Relaxed structures from a DFT study of B on Si's site at the Si core of the basal 30° Shockley partial in SiC (P63mc)

They can include metastable forms and reference structures, such as a clean host or a free molecule. Learned potentials proposed many of the starting structures, and made any amorphous part.

The defect in the dipole's cell (BC448Si447, charge -1), relaxed in r2SCAN:
896
Lattice="19.1785 -20.1684 -0.681 18.2296 20.1684 0.7312 0 0 12.3107" pbc="T T T"
Si 11.87 0.264 0.047
Si 20.823 -2.196 0.133
C 15.399 -0.33 0.087
C 17.266 -17.957 0.192
Si 20.831 -17.333 0.196
C 20.886 -15.442 0.25
C 20.899 -5.351 0.242
Si 19.109 -4.727 0.229
C 19.055 -2.833 0.159
C 24.467 -2.768 0.18
Si 15.495 -2.219 0.193
Si 26.265 -2.059 0.185
C 15.551 -15.435 0.286
Si 19.11 -14.81 0.261
C 19.14 -12.913 0.291
C 24.502 -12.926 0.314
Si 15.583 -12.29 0.326
Si 20.924 -12.289 0.292
C 15.593 -10.405 0.326
C 20.932 -10.397 0.303
Si 17.369 -9.772 0.302
Si 22.714 -9.76 0.323
C 17.363 -7.879 0.284
C 22.707 -7.86 0.317
Si 15.583 -7.262 0.299
Si 20.92 -7.241 0.284
C 15.564 -5.376 0.272
Si 13.784 -4.757 0.312
Si 24.49 -4.672 0.276
C 13.744 -2.863 0.276
Si 10.25 -2.319 0.337
C 13.806 -12.906 0.365
C 10.256 -10.394 0.427
C 26.288 -10.402 0.384
Si 12.036 -9.779 0.376
C 12.033 -7.895 0.357
Si 10.253 -7.289 0.418
Si 26.286 -7.204 0.391
C 10.25 -5.415 0.422
C 26.285 -5.297 0.357
Si 28.071 -9.764 0.45
C 28.067 -7.853 0.476
Si 8.479 -4.787 0.496
Si 29.887 -4.682 0.542
C 8.487 -2.907 0.536
C 31.668 -5.345 0.597
C 29.925 -2.783 0.606
Si 8.667 0.247 0.592
C 3.218 -2.845 0.666
Si 4.996 -2.222 0.651
Si 31.733 -2.178 0.693
C 5.071 -0.328 0.749
C 31.824 -0.288 0.845
Si 3.321 0.312 0.778
Si 35.414 0.321 0.836
Si 30.034 0.356 0.895
C 3.423 2.203 0.874
Si 7.049 2.788 0.938
C 8.847 2.115 0.989
C 30.199 2.239 1.032
Si 33.732 2.844 0.961
C 7.09 4.685 0.996
Si 5.302 5.339 0.965
Si 7.112 7.863 1.041
Si 28.452 2.882 1.118
Si 10.699 5.298 1.123
Si 32.014 5.37 1.07
C 10.69 7.212 1.124
C 28.479 4.779 1.159
Si 26.713 5.401 1.236
C 26.709 7.288 1.231
Si 12.473 7.855 1.206
Si 28.486 7.899 1.172
C 12.464 9.755 1.216
Si 24.927 10.395 1.227
C 24.928 12.279 1.223
Si 12.469 12.93 1.248
C 25.005 2.262 1.308
C 12.498 4.684 1.259
C 23.185 4.751 1.32
Si 16.08 5.349 1.328
Si 21.41 5.369 1.341
C 16.053 7.246 1.284
C 21.385 7.263 1.309
Si 17.83 7.875 1.304
Si 23.157 7.891 1.282
C 17.818 9.765 1.292
C 23.15 9.773 1.265
Si 14.248 10.392 1.262
Si 19.597 10.398 1.292
C 14.251 12.293 1.282
C 19.603 12.292 1.3
Si 17.826 12.916 1.308
Si 23.158 12.906 1.27
C 17.851 14.805 1.339
C 23.173 14.791 1.301
Si 16.078 15.44 1.338
Si 21.409 15.43 1.337
Si 25.166 0.371 1.382
C 14.343 2.189 1.423
C 19.709 2.216 1.428
Si 12.526 2.786 1.354
Si 17.923 2.836 1.427
Si 23.237 2.86 1.365
C 17.867 4.726 1.358
C 16.129 17.334 1.399
Si 17.917 17.964 1.417
C 23.388 -0.283 1.5
Si 19.814 0.32 1.534
C 17.998 19.859 1.494
C 18.063 -0.321 1.576
Si 14.456 0.298 1.6
C 19.927 -17.959 1.721
Si 18.16 -17.33 1.74
C 16.397 -2.846 1.732
C 21.741 -2.815 1.69
Si 18.155 -2.209 1.686
Si 23.52 -2.163 1.677
C 12.665 -0.352 1.694
C 18.213 -15.44 1.794
Si 16.442 -14.808 1.825
Si 21.791 -14.815 1.798
C 21.819 -12.915 1.829
Si 18.25 -12.291 1.835
C 18.26 -10.402 1.84
Si 20.039 -9.767 1.838
C 14.695 -7.882 1.847
C 20.031 -7.871 1.824
Si 18.249 -7.252 1.816
C 18.227 -5.364 1.78
C 23.587 -5.329 1.813
Si 16.444 -4.739 1.792
Si 21.79 -4.71 1.772
C 27.204 -2.726 1.816
Si 12.83 -2.235 1.808
C 16.47 -12.914 1.856
Si 12.921 -12.282 1.913
Si 23.606 -12.292 1.851
C 12.927 -10.401 1.907
C 23.61 -10.395 1.869
Si 14.701 -9.774 1.867
Si 25.394 -9.756 1.913
C 25.389 -7.845 1.919
Si 12.914 -7.269 1.884
Si 23.601 -7.223 1.857
C 12.895 -5.381 1.867
Si 11.115 -4.76 1.944
Si 27.19 -4.645 1.901
Si 9.365 -9.78 1.975
C 9.362 -7.901 1.962
Si 7.589 -7.279 2.022
Si 28.965 -7.217 2.033
C 7.598 -5.402 2.045
C 28.974 -5.315 2.05
C 11.068 -2.833 1.951
Si 5.838 -4.752 2.105
Si 7.665 -2.26 2.117
Si 29.02 -2.137 2.145
Si 32.578 -4.718 2.157
C 5.875 -2.857 2.164
C 32.63 -2.823 2.223
Si 2.344 -2.209 2.216
C 7.826 -0.368 2.196
Si 34.425 -2.199 2.264
C 2.415 -0.313 2.294
Si 0.66 0.318 2.317
Si 6.024 0.287 2.277
C 29.157 -0.26 2.448
C 34.515 -0.304 2.359
Si 32.75 0.33 2.384
C 6.124 2.175 2.445
Si 4.342 2.82 2.43
C 32.842 2.22 2.495
C 4.394 4.713 2.488
Si 9.782 2.727 2.62
Si 31.084 2.857 2.559
C 9.792 4.646 2.626
C 31.124 4.748 2.613
Si 8.001 5.311 2.559
C 8.008 7.222 2.585
C 27.59 2.367 2.701
Si 29.364 5.404 2.678
C 29.375 7.287 2.698
Si 9.793 7.852 2.653
C 9.787 9.757 2.679
Si 11.569 10.396 2.745
Si 25.84 2.922 2.817
C 25.823 4.795 2.799
Si 13.397 5.33 2.8
Si 24.054 5.395 2.843
C 13.376 7.231 2.76
C 24.042 7.281 2.821
Si 15.155 7.867 2.811
Si 20.496 7.882 2.846
Si 25.819 7.896 2.775
C 15.144 9.76 2.807
C 20.486 9.769 2.83
C 25.816 9.774 2.758
Si 16.925 10.395 2.829
Si 22.263 10.399 2.809
C 11.569 12.302 2.772
C 16.931 12.292 2.842
C 22.267 12.289 2.811
Si 15.151 12.918 2.831
Si 20.495 12.914 2.839
C 11.608 2.135 2.896
C 22.365 2.23 2.928
C 15.192 4.713 2.868
C 20.531 4.735 2.893
Si 18.75 5.359 2.89
C 18.722 7.254 2.85
C 15.176 14.809 2.862
C 20.515 14.801 2.87
Si 18.746 15.436 2.888
C 18.792 17.33 2.946
C 25.95 -0.286 2.967
Si 22.476 0.336 3.029
C 17.04 2.206 2.975
Si 15.243 2.823 2.95
Si 20.586 2.845 2.951
C 15.407 -0.334 3.132
C 20.718 -0.309 3.087
Si 17.155 0.31 3.089
Si 27.588 0.551 3.066
C 19.057 -2.832 3.238
Si 20.826 -2.197 3.21
C 17.264 -17.957 3.27
Si 20.832 -17.333 3.271
C 20.887 -15.442 3.327
Si 19.111 -14.81 3.338
C 15.565 -5.376 3.346
C 20.9 -5.351 3.319
Si 19.109 -4.727 3.307
C 13.745 -2.868 3.333
C 24.436 -2.798 3.26
Si 15.495 -2.223 3.258
Si 26.214 -2.132 3.269
Si 11.794 0.254 3.295
C 15.549 -15.436 3.364
C 13.804 -12.906 3.442
C 19.141 -12.914 3.369
C 24.499 -12.923 3.392
Si 15.582 -12.291 3.402
Si 20.925 -12.289 3.369
C 15.592 -10.405 3.4
C 20.933 -10.397 3.38
Si 17.369 -9.773 3.379
Si 22.715 -9.76 3.401
C 12.034 -7.895 3.434
C 17.363 -7.879 3.36
C 22.708 -7.859 3.394
Si 15.584 -7.262 3.376
Si 20.921 -7.241 3.361
C 26.282 -5.296 3.435
Si 13.785 -4.759 3.384
Si 24.477 -4.69 3.354
C 10.257 -10.395 3.505
C 26.288 -10.402 3.462
Si 12.036 -9.779 3.452
Si 28.071 -9.764 3.528
Si 10.253 -7.29 3.486
Si 26.286 -7.205 3.469
C 10.248 -5.418 3.492
C 28.068 -7.852 3.554
Si 8.476 -4.793 3.585
Si 29.893 -4.692 3.621
C 8.475 -2.918 3.646
Si 10.23 -2.318 3.598
C 31.672 -5.348 3.674
C 3.219 -2.845 3.737
C 29.939 -2.799 3.683
Si 4.998 -2.222 3.72
Si 31.748 -2.188 3.768
C 5.08 -0.327 3.792
Si 3.325 0.312 3.834
Si 8.594 0.262 3.841
C 31.875 -0.296 3.916
Si 35.408 0.321 3.916
C 3.426 2.202 3.948
Si 30.134 0.343 3.989
Si 7.035 2.803 4.023
Si 33.73 2.842 4.039
Si 5.299 5.344 4.043
C 8.812 2.138 4.086
C 30.2 2.241 4.106
C 7.082 4.695 4.075
Si 32.011 5.369 4.148
Si 7.111 7.863 4.118
C 10.219 -0.507 4.16
Si 28.475 2.964 4.219
C 28.489 4.823 4.241
Si 10.701 5.298 4.197
C 10.691 7.212 4.2
Si 28.487 7.896 4.25
C 12.504 4.688 4.33
Si 26.71 5.414 4.318
C 26.708 7.294 4.31
Si 12.473 7.854 4.283
C 12.465 9.754 4.294
C 23.15 9.775 4.343
Si 14.248 10.391 4.339
Si 24.928 10.396 4.304
C 24.929 12.28 4.3
Si 12.471 12.927 4.326
Si 23.159 12.907 4.345
C 25 2.251 4.393
Si 12.539 2.796 4.426
Si 23.229 2.862 4.449
C 17.866 4.724 4.436
C 23.184 4.752 4.4
Si 16.079 5.348 4.406
Si 21.408 5.37 4.42
C 16.053 7.245 4.362
C 21.385 7.264 4.387
Si 17.829 7.875 4.382
Si 23.156 7.893 4.362
C 17.818 9.765 4.37
Si 19.597 10.398 4.37
C 14.253 12.292 4.36
C 19.603 12.292 4.378
Si 17.826 12.916 4.386
C 17.85 14.805 4.418
C 23.174 14.791 4.374
Si 16.077 15.44 4.416
Si 21.409 15.431 4.412
Si 25.081 0.35 4.512
C 14.359 2.191 4.495
C 19.708 2.215 4.505
Si 17.921 2.834 4.505
C 16.127 17.335 4.478
Si 17.916 17.964 4.496
C 23.348 -0.297 4.603
Si 19.81 0.32 4.612
C 17.994 19.859 4.575
C 18.049 -0.32 4.653
Si 14.54 0.297 4.663
C 19.931 -17.96 4.798
Si 18.162 -17.331 4.817
C 16.387 -2.842 4.81
C 21.735 -2.822 4.771
Si 18.149 -2.208 4.763
Si 23.508 -2.179 4.765
C 12.849 -0.367 4.751
C 18.214 -15.44 4.871
Si 16.442 -14.808 4.902
Si 21.787 -14.811 4.876
C 16.47 -12.913 4.933
C 21.817 -12.913 4.907
Si 18.25 -12.29 4.913
Si 23.605 -12.292 4.929
C 18.259 -10.402 4.918
C 23.61 -10.395 4.947
Si 14.706 -9.78 4.945
Si 20.039 -9.767 4.916
C 14.706 -7.895 4.925
C 20.031 -7.871 4.902
Si 18.248 -7.252 4.894
Si 23.599 -7.227 4.938
C 12.929 -5.42 4.944
C 18.225 -5.363 4.857
C 23.584 -5.333 4.895
Si 16.439 -4.738 4.87
Si 21.786 -4.715 4.852
C 27.207 -2.721 4.894
Si 12.876 -2.262 4.881
Si 12.922 -12.28 4.992
C 12.928 -10.399 4.985
Si 25.394 -9.757 4.991
C 9.365 -7.893 5.04
C 25.389 -7.846 4.997
Si 12.931 -7.289 4.961
Si 11.155 -4.839 5.018
Si 27.191 -4.649 4.981
C 11.169 -3.009 5.02
Si 9.366 -9.776 5.053
Si 7.588 -7.281 5.101
Si 28.965 -7.219 5.112
C 7.59 -5.407 5.125
C 28.976 -5.316 5.129
Si 5.828 -4.758 5.184
Si 32.577 -4.719 5.238
C 5.843 -2.87 5.243
Si 7.601 -2.252 5.199
Si 29.05 -2.155 5.225
C 32.628 -2.823 5.307
Si 2.351 -2.209 5.293
Si 34.424 -2.2 5.345
C 7.614 -0.358 5.296
C 2.434 -0.313 5.37
C 34.512 -0.305 5.445
Si 0.669 0.317 5.393
Si 5.927 0.303 5.369
Si 27.634 0.549 5.429
C 29.273 -0.293 5.541
Si 32.75 0.329 5.484
C 6.1 2.188 5.525
Si 4.331 2.832 5.51
C 32.84 2.219 5.576
Si 31.084 2.856 5.648
C 4.387 4.721 5.566
Si 8.003 5.311 5.636
Si 9.8 2.74 5.687
C 9.797 4.653 5.702
C 31.123 4.747 5.694
C 8.008 7.223 5.663
Si 9.793 7.851 5.731
C 27.62 2.367 5.788
Si 29.366 5.409 5.775
C 13.374 7.229 5.839
C 29.376 7.29 5.782
C 9.787 9.756 5.757
C 25.817 9.777 5.836
Si 11.569 10.395 5.823
C 11.569 12.302 5.85
C 10.245 -0.516 5.9
Si 25.854 2.913 5.905
C 15.191 4.712 5.948
C 25.828 4.789 5.876
Si 13.395 5.326 5.881
Si 24.057 5.393 5.923
C 18.722 7.255 5.928
C 24.044 7.281 5.898
Si 15.155 7.866 5.889
Si 20.496 7.883 5.924
Si 25.82 7.9 5.855
C 15.143 9.759 5.884
C 20.486 9.77 5.907
Si 16.925 10.394 5.907
Si 22.263 10.401 5.887
C 16.931 12.291 5.92
C 22.268 12.291 5.889
Si 15.151 12.917 5.908
Si 20.495 12.915 5.917
C 15.176 14.809 5.94
C 20.517 14.802 5.948
C 11.639 2.154 5.956
C 22.36 2.229 6.008
Si 15.239 2.822 6.031
Si 20.583 2.846 6.03
C 20.529 4.735 5.971
Si 18.749 5.36 5.967
Si 18.748 15.437 5.966
C 18.796 17.331 6.023
C 26.055 -0.248 6.069
Si 22.458 0.334 6.125
C 17.039 2.206 6.057
C 15.4 -0.33 6.242
C 20.707 -0.311 6.168
Si 11.87 0.264 6.202
Si 17.153 0.311 6.186
C 17.267 -17.957 6.347
C 19.054 -2.833 6.314
C 24.449 -2.787 6.338
Si 15.496 -2.219 6.348
Si 20.821 -2.198 6.289
Si 20.831 -17.333 6.351
C 15.551 -15.435 6.441
C 20.886 -15.442 6.405
Si 19.11 -14.81 6.416
C 19.14 -12.914 6.446
Si 20.924 -12.289 6.447
C 17.363 -7.879 6.44
Si 20.92 -7.242 6.439
C 15.564 -5.376 6.427
C 20.898 -5.353 6.398
Si 19.108 -4.728 6.384
Si 24.481 -4.686 6.432
C 13.745 -2.863 6.431
Si 26.239 -2.114 6.36
C 13.806 -12.905 6.52
C 24.501 -12.926 6.47
Si 15.583 -12.29 6.481
C 15.593 -10.405 6.481
C 20.932 -10.398 6.458
C 26.288 -10.402 6.539
Si 12.036 -9.778 6.532
Si 17.369 -9.772 6.458
Si 22.714 -9.761 6.479
C 12.033 -7.894 6.512
C 22.706 -7.861 6.472
Si 15.583 -7.262 6.454
Si 26.286 -7.207 6.546
C 26.283 -5.299 6.512
Si 13.784 -4.757 6.467
Si 10.251 -2.319 6.493
C 10.257 -10.393 6.583
Si 28.071 -9.764 6.606
C 28.067 -7.854 6.632
Si 10.253 -7.289 6.573
C 10.25 -5.415 6.577
Si 8.479 -4.787 6.651
Si 29.89 -4.693 6.707
C 8.487 -2.907 6.691
Si 8.667 0.247 6.747
C 31.67 -5.349 6.754
C 3.218 -2.845 6.821
C 29.932 -2.799 6.777
Si 4.996 -2.222 6.806
Si 31.741 -2.183 6.856
C 5.071 -0.328 6.904
Si 3.321 0.312 6.933
C 31.85 -0.291 7.017
Si 35.414 0.321 6.994
C 3.423 2.203 7.029
Si 30.082 0.352 7.105
C 8.847 2.115 7.145
Si 7.049 2.788 7.093
Si 33.733 2.843 7.118
Si 5.302 5.339 7.12
C 30.201 2.239 7.193
C 7.09 4.685 7.151
Si 32.014 5.371 7.227
Si 7.112 7.863 7.196
Si 28.465 2.912 7.324
C 28.484 4.795 7.326
Si 10.699 5.298 7.278
C 10.69 7.212 7.279
Si 28.487 7.9 7.329
C 12.498 4.684 7.414
Si 26.713 5.408 7.399
C 16.053 7.246 7.439
C 26.709 7.292 7.387
Si 12.473 7.854 7.361
Si 23.156 7.893 7.439
C 12.464 9.754 7.371
C 17.818 9.765 7.448
C 23.15 9.775 7.421
Si 14.248 10.391 7.417
Si 19.597 10.398 7.448
Si 24.927 10.396 7.383
C 14.252 12.292 7.438
C 24.929 12.279 7.379
Si 12.47 12.927 7.404
Si 23.158 12.906 7.425
C 25.003 2.261 7.47
Si 12.526 2.786 7.509
Si 23.231 2.862 7.526
C 17.867 4.726 7.514
C 23.183 4.752 7.477
Si 16.08 5.349 7.483
Si 21.408 5.37 7.498
C 21.384 7.264 7.464
Si 17.83 7.875 7.46
C 19.603 12.292 7.455
Si 17.826 12.915 7.464
C 17.851 14.805 7.495
C 23.173 14.791 7.456
Si 16.078 15.44 7.495
Si 21.408 15.43 7.492
Si 25.135 0.369 7.59
C 14.343 2.189 7.578
C 19.709 2.216 7.584
Si 17.923 2.836 7.583
C 16.129 17.334 7.556
Si 17.917 17.964 7.573
C 18.064 -0.321 7.732
C 23.374 -0.287 7.667
Si 19.815 0.32 7.693
C 17.999 19.859 7.65
C 21.736 -2.818 7.847
Si 18.155 -2.209 7.842
Si 23.513 -2.17 7.84
C 12.665 -0.352 7.849
Si 14.456 0.298 7.756
C 19.928 -17.959 7.876
Si 18.161 -17.33 7.896
C 18.213 -15.44 7.95
C 18.228 -5.364 7.936
Si 16.444 -4.739 7.948
Si 21.787 -4.713 7.929
C 16.397 -2.846 7.888
Si 16.442 -14.808 7.981
Si 21.791 -14.815 7.953
C 16.47 -12.914 8.011
C 21.818 -12.916 7.984
Si 18.25 -12.29 7.99
Si 23.606 -12.292 8.006
C 18.26 -10.402 7.995
C 23.61 -10.395 8.024
Si 14.702 -9.774 8.023
Si 20.039 -9.767 7.994
C 14.695 -7.882 8.002
C 20.032 -7.871 7.98
Si 12.914 -7.269 8.039
Si 18.249 -7.252 7.972
Si 23.599 -7.227 8.014
C 12.895 -5.381 8.023
C 23.584 -5.334 7.97
C 27.195 -2.73 7.975
Si 12.831 -2.235 7.963
Si 12.922 -12.28 8.07
C 12.928 -10.4 8.062
Si 9.365 -9.779 8.131
Si 25.394 -9.757 8.069
C 9.362 -7.901 8.118
C 25.389 -7.847 8.075
Si 11.115 -4.76 8.099
Si 27.188 -4.651 8.061
C 11.068 -2.833 8.106
Si 7.589 -7.279 8.178
Si 28.964 -7.219 8.191
C 7.598 -5.402 8.201
C 28.972 -5.319 8.21
Si 5.838 -4.751 8.261
Si 32.579 -4.719 8.316
C 5.875 -2.857 8.319
Si 7.664 -2.26 8.273
Si 29.016 -2.131 8.311
C 32.632 -2.825 8.384
Si 2.344 -2.209 8.372
Si 34.427 -2.199 8.423
C 7.825 -0.368 8.351
C 2.416 -0.314 8.449
Si 6.023 0.287 8.433
C 34.52 -0.305 8.521
Si 0.66 0.318 8.473
C 29.142 -0.252 8.618
Si 32.759 0.33 8.557
C 6.124 2.175 8.6
Si 4.342 2.82 8.585
C 4.394 4.713 8.643
C 32.846 2.221 8.653
Si 31.089 2.859 8.726
Si 8.001 5.31 8.715
C 8.008 7.222 8.74
Si 9.782 2.727 8.775
C 9.792 4.646 8.781
C 31.126 4.751 8.771
Si 29.366 5.408 8.848
Si 9.793 7.852 8.808
C 9.787 9.756 8.835
C 27.589 2.359 8.872
C 13.376 7.231 8.916
C 29.376 7.291 8.857
Si 25.819 7.897 8.933
C 25.816 9.774 8.914
Si 11.569 10.395 8.901
C 11.569 12.301 8.928
Si 25.844 2.921 8.985
C 15.192 4.713 9.023
C 20.53 4.735 9.049
C 25.823 4.796 8.955
Si 13.397 5.33 8.955
Si 18.75 5.359 9.046
Si 24.055 5.395 9.001
C 18.722 7.255 9.006
C 24.042 7.282 8.976
Si 15.155 7.867 8.966
Si 20.496 7.882 9.002
C 15.144 9.759 8.962
C 20.486 9.77 8.985
Si 16.926 10.395 8.984
Si 22.263 10.399 8.965
C 16.931 12.291 8.998
C 22.267 12.289 8.967
Si 15.151 12.917 8.986
Si 20.495 12.914 8.995
C 15.177 14.808 9.018
C 20.515 14.801 9.026
Si 18.747 15.436 9.044
C 25.96 -0.285 9.137
C 11.608 2.135 9.052
C 17.04 2.206 9.131
C 22.363 2.23 9.085
Si 15.243 2.823 9.105
Si 20.586 2.845 9.108
C 18.792 17.33 9.102
C 20.718 -0.309 9.247
Si 17.155 0.31 9.245
Si 22.478 0.335 9.201
C 15.407 -0.334 9.287
C 17.266 -17.957 9.427
Si 20.833 -17.333 9.427
C 19.056 -2.832 9.394
C 24.434 -2.799 9.416
Si 15.495 -2.223 9.414
Si 20.826 -2.196 9.368
Si 26.212 -2.128 9.435
Si 27.582 0.557 9.356
C 15.551 -15.435 9.52
C 20.887 -15.442 9.482
Si 19.111 -14.81 9.493
C 19.141 -12.913 9.524
C 24.499 -12.923 9.547
Si 20.925 -12.289 9.524
C 20.933 -10.397 9.536
Si 17.369 -9.772 9.535
C 17.363 -7.879 9.516
Si 15.584 -7.262 9.532
Si 20.921 -7.241 9.517
C 15.565 -5.376 9.502
C 20.9 -5.351 9.476
Si 13.785 -4.759 9.54
Si 19.109 -4.727 9.463
Si 24.476 -4.69 9.51
C 13.745 -2.868 9.488
Si 11.794 0.254 9.45
C 13.805 -12.905 9.598
Si 15.583 -12.29 9.557
C 15.593 -10.405 9.556
C 26.288 -10.402 9.617
Si 12.036 -9.779 9.608
Si 22.715 -9.76 9.557
C 12.034 -7.895 9.589
C 22.708 -7.859 9.551
Si 10.253 -7.29 9.641
Si 26.285 -7.206 9.625
C 10.248 -5.417 9.647
C 26.28 -5.299 9.591
C 10.257 -10.394 9.661
Si 28.071 -9.764 9.684
C 28.067 -7.854 9.71
Si 8.476 -4.793 9.74
C 31.669 -5.346 9.83
Si 29.889 -4.684 9.781
C 8.474 -2.918 9.801
C 29.931 -2.79 9.845
Si 10.23 -2.318 9.753
C 3.219 -2.845 9.893
Si 4.998 -2.222 9.875
Si 31.74 -2.185 9.927
C 5.081 -0.327 9.948
Si 3.326 0.312 9.99
Si 8.594 0.262 9.997
C 31.862 -0.294 10.079
Si 35.412 0.321 10.075
C 3.426 2.202 10.104
Si 30.109 0.348 10.174
C 8.812 2.138 10.241
Si 7.035 2.803 10.178
Si 33.733 2.843 10.197
C 7.082 4.695 10.231
Si 5.299 5.344 10.198
C 10.219 -0.507 10.315
C 30.204 2.246 10.26
Si 32.013 5.37 10.305
Si 7.111 7.863 10.274
Si 28.466 2.938 10.402
C 28.489 4.813 10.401
Si 10.701 5.298 10.352
C 10.691 7.212 10.356
Si 12.473 7.854 10.439
Si 28.487 7.897 10.407
C 12.465 9.754 10.449
C 24.998 2.25 10.545
C 12.504 4.688 10.485
Si 26.714 5.408 10.476
C 16.052 7.245 10.517
C 21.385 7.263 10.543
C 26.709 7.292 10.465
Si 17.829 7.875 10.537
Si 23.157 7.891 10.518
C 17.818 9.765 10.526
C 23.15 9.774 10.499
Si 14.248 10.392 10.495
Si 19.597 10.398 10.526
Si 24.928 10.395 10.46
C 14.252 12.292 10.515
C 19.603 12.292 10.533
C 24.929 12.279 10.455
Si 12.47 12.929 10.482
Si 17.826 12.916 10.542
Si 23.159 12.907 10.501
C 23.174 14.791 10.529
C 14.359 2.191 10.65
Si 12.539 2.796 10.581
Si 23.236 2.859 10.605
C 17.866 4.724 10.592
C 23.185 4.751 10.554
Si 16.079 5.348 10.561
Si 21.41 5.369 10.576
C 17.851 14.805 10.573
Si 16.078 15.44 10.573
Si 21.409 15.431 10.568
C 16.129 17.335 10.635
Si 25.134 0.352 10.699
C 19.707 2.215 10.661
Si 17.921 2.834 10.66
Si 17.917 17.964 10.652
C 17.997 19.859 10.732
C 18.048 -0.319 10.809
C 23.37 -0.289 10.763
Si 14.54 0.297 10.818
Si 19.809 0.32 10.769
C 21.739 -2.818 10.928
Si 18.149 -2.208 10.919
Si 23.515 -2.168 10.922
C 12.849 -0.367 10.906
C 19.932 -17.96 10.954
Si 18.163 -17.33 10.973
C 18.215 -15.44 11.027
Si 21.787 -14.811 11.032
Si 18.248 -7.251 11.049
C 18.225 -5.363 11.013
Si 16.439 -4.737 11.026
Si 21.789 -4.712 11.008
C 16.387 -2.842 10.966
C 27.203 -2.726 11.041
Si 12.876 -2.262 11.037
Si 16.443 -14.807 11.058
C 16.47 -12.912 11.088
C 21.817 -12.913 11.062
Si 12.921 -12.28 11.148
Si 18.25 -12.29 11.068
Si 23.605 -12.292 11.085
C 12.928 -10.399 11.14
C 18.26 -10.401 11.073
C 23.61 -10.395 11.103
Si 14.706 -9.78 11.1
Si 20.039 -9.766 11.071
Si 25.394 -9.756 11.147
C 14.706 -7.895 11.08
C 20.031 -7.87 11.058
Si 12.93 -7.289 11.117
Si 23.6 -7.223 11.095
C 12.929 -5.42 11.1
C 23.586 -5.329 11.054
Si 27.19 -4.643 11.136
Si 9.366 -9.775 11.208
C 9.365 -7.893 11.196
C 25.389 -7.846 11.153
Si 11.155 -4.839 11.173
C 11.169 -3.009 11.176
Si 7.588 -7.281 11.257
Si 28.965 -7.217 11.267
C 7.59 -5.407 11.281
C 28.973 -5.316 11.284
Si 5.828 -4.758 11.339
Si 32.577 -4.717 11.393
C 5.843 -2.87 11.398
Si 7.601 -2.252 11.354
Si 2.352 -2.209 11.449
Si 29.018 -2.1 11.376
C 32.627 -2.823 11.461
Si 34.422 -2.199 11.5
C 7.614 -0.358 11.451
C 2.436 -0.313 11.525
Si 0.671 0.317 11.549
Si 5.927 0.303 11.524
B 27.64 0.589 11.538
C 34.51 -0.305 11.6
Si 32.744 0.329 11.637
C 29.126 -0.222 11.674
C 6.1 2.188 11.68
C 32.841 2.22 11.731
Si 4.331 2.832 11.665
C 4.387 4.721 11.721
Si 9.8 2.74 11.843
Si 31.083 2.857 11.801
C 31.125 4.749 11.849
Si 8.002 5.311 11.792
C 8.008 7.223 11.818
C 27.622 2.245 11.914
C 9.797 4.653 11.858
Si 29.364 5.406 11.927
C 29.376 7.289 11.938
Si 9.793 7.851 11.886
C 9.787 9.756 11.913
Si 25.886 2.879 12.046
C 25.837 4.772 12.028
Si 13.395 5.326 12.036
C 13.374 7.229 11.995
Si 15.154 7.866 12.044
Si 25.821 7.897 12.01
C 15.143 9.759 12.04
C 25.817 9.776 11.992
Si 11.569 10.396 11.979
Si 22.264 10.4 12.042
C 11.569 12.302 12.005
C 22.268 12.291 12.044
C 10.245 -0.516 12.055
C 11.639 2.154 12.111
C 15.191 4.712 12.104
C 20.53 4.735 12.126
Si 18.75 5.359 12.122
Si 24.066 5.383 12.076
C 18.722 7.255 12.083
C 24.047 7.275 12.053
Si 20.496 7.882 12.079
C 20.486 9.77 12.063
Si 16.925 10.394 12.062
C 16.93 12.291 12.076
Si 15.15 12.918 12.064
Si 20.495 12.914 12.072
C 15.176 14.809 12.095
C 20.517 14.802 12.103
Si 18.748 15.437 12.121
C 26.172 -0.19 12.188
C 17.038 2.206 12.213
C 22.36 2.23 12.162
Si 15.239 2.822 12.186
Si 20.585 2.845 12.184
C 18.797 17.331 12.179
C 20.709 -0.309 12.323
Si 17.152 0.311 12.341
Si 22.465 0.334 12.274
